Relaxed crystal structures

CsCoO2 (I-42d), relaxed in r2SCAN+U:
{"group": "I-42d", "cell": {"a": 5.761, "c": 8.766}, "sites": [["Cs", "4b", 0, 0, 0.5], ["Co", "4a", 0, 0, 0], ["O", "8d", 0.0632, 0.25, 0.125]]}

Cs3Co4O8 (P1), relaxed in r2SCAN+U:
{"group": "P1", "cell": {"a": 5.868, "b": 5.894, "c": 9.938, "alpha": 106.62, "beta": 89.29, "gamma": 59.63}, "sites": [["Cs", "1a", 0.26, 0.479, 0.219], ["Cs", "1a", 0.7305, 0.539, 0.8214], ["Cs", "1a", 0.8339, 0.2882, 0.4201], ["Co", "1a", 0, 0.0208, 0.0365], ["Co", "1a", 0.46, 0.0474, 0.5621], ["Co", "1a", 0.6101, 0.7891, 0.1851], ["Co", "1a", 0.0956, 0.771, 0.6514], ["O", "1a", 0.2944, 0.9124, 0.121], ["O", "1a", 0.8109, 0.896, 0.0959], ["O", "1a", 0.806, 0.3942, 0.1044], ["O", "1a", 0.0994, 0.8907, 0.8502], ["O", "1a", 0.7218, 0.9744, 0.6592], ["O", "1a", 0.2656, 0.875, 0.5581], ["O", "1a", 0.2045, 0.4089, 0.5858], ["O", "1a", 0.6383, 0.8752, 0.365]]}
